Relaxed point defects in CuLa3SiS7 (P63)

Each is one defect in a periodic cell, named by the atoms that it adds and removes. Nearby atoms may have rearranged, and its site needn't be the most stable one. Unless it was free, the lattice is the bulk crystal's, which may come from another functional.

P in place of one S atom (Cu4La12PS27Si4, charge +1), loosely relaxed in r2SCAN:
48
Lattice="5.1803 -8.9725 0 -5.1803 -8.9725 0 0 0 -11.6976" pbc="T T T"
S -1.313 -12.4 -11.6
Cu -5.111 -9.034 -11.084
S 3.087 -8.327 -10.989
S -3.442 -7.467 -11.02
S 0.519 -2.251 -11.007
La -0.584 -15.009 -10.858
La 2.81 -11.107 -10.926
La -2.105 -9.82 -10.861
Si 0.026 -5.955 -10.407
P 0.132 -12.336 -9.823
S -0.329 -7.889 -9.581
S 1.879 -5.324 -9.572
S -1.5 -4.723 -9.583
S 3.438 -10.453 -8.062
S -3.074 -9.702 -8.073
Cu 5.152 -9.005 -8.097
S -0.427 -15.78 -8.02
La 2.103 -7.879 -7.973
La -2.721 -6.843 -7.957
La 0.557 -3.217 -8.003
Si -0.23 -11.964 -7.58
S 1.382 -13.163 -6.809
S 0.207 -10.033 -6.767
S -0.009 -5.974 -6.667
S -1.986 -12.668 -6.625
Cu 5.129 -8.96 -5.181
La -0.622 -14.74 -5.051
La 2.638 -11.072 -5.15
S 3.004 -8.217 -5.149
S -3.517 -7.507 -5.122
S 0.34 -2.198 -5.146
La -2.192 -10.075 -5.041
Si -0.019 -5.973 -4.574
S -0.349 -7.93 -3.782
S -1.578 -4.724 -3.812
S 1.817 -5.255 -3.724
S -0.235 -12.027 -3.512
S 3.468 -10.386 -2.302
Cu -5.164 -8.942 -2.254
S -0.416 -15.695 -2.198
S -3.062 -9.783 -2.174
La 2.119 -7.852 -2.178
La -2.692 -6.874 -2.198
La 0.425 -3.194 -2.17
Si 0.238 -11.868 -1.476
S 1.736 -13.217 -0.877
S 0.448 -9.888 -0.793
S 0.025 -5.974 -0.814

P in place of one S atom (Cu4La12PS27Si4, atomic moments summing to 0.5 μB), loosely relaxed in r2SCAN:
48
Lattice="5.1803 -8.9725 0 -5.1803 -8.9725 0 0 0 -11.6976" pbc="T T T"
S 3.065 -8.229 -11
S -3.481 -7.509 -10.994
S 0.418 -2.229 -10.986
Cu 0.004 -0.015 -11.032
La -0.595 -14.775 -10.937
La 2.734 -11.087 -10.933
La -2.154 -10.065 -10.939
Si -0.001 -5.984 -10.384
P 0.03 -11.827 -9.566
S -0.331 -7.938 -9.591
S 1.854 -5.299 -9.567
S -1.518 -4.726 -9.564
Cu -0.004 -17.922 -8.107
S -0.401 -15.699 -8.072
S 3.476 -10.413 -8.069
S -3.068 -9.72 -8.06
La 2.132 -7.866 -7.977
La -2.697 -6.878 -7.979
La 0.568 -3.202 -7.969
Si -0.001 -11.974 -7.405
S 1.525 -13.247 -6.595
S -1.87 -12.659 -6.599
S 0.336 -9.997 -6.642
S -0.002 -5.977 -6.638
Cu 0.001 -0.013 -5.181
La 2.705 -11.07 -5.056
La -2.138 -10.082 -5.051
S 3.066 -8.218 -5.145
S -3.473 -7.526 -5.138
S 0.402 -2.226 -5.132
La -0.568 -14.743 -5.023
Si -0.004 -5.982 -4.536
S 0.002 -11.966 -3.716
S -0.335 -7.936 -3.745
S 1.846 -5.301 -3.712
S -1.524 -4.726 -3.716
Cu 5.175 -8.973 -2.257
S -0.409 -15.734 -2.203
S 3.466 -10.43 -2.227
S -3.07 -9.729 -2.22
La 2.125 -7.876 -2.134
La -2.702 -6.882 -2.136
La 0.561 -3.212 -2.127
Si -0.004 -11.963 -1.619
S 1.5 -13.233 -0.788
S -1.857 -12.655 -0.811
S 0.33 -10.013 -0.825
S -0.005 -5.982 -0.788
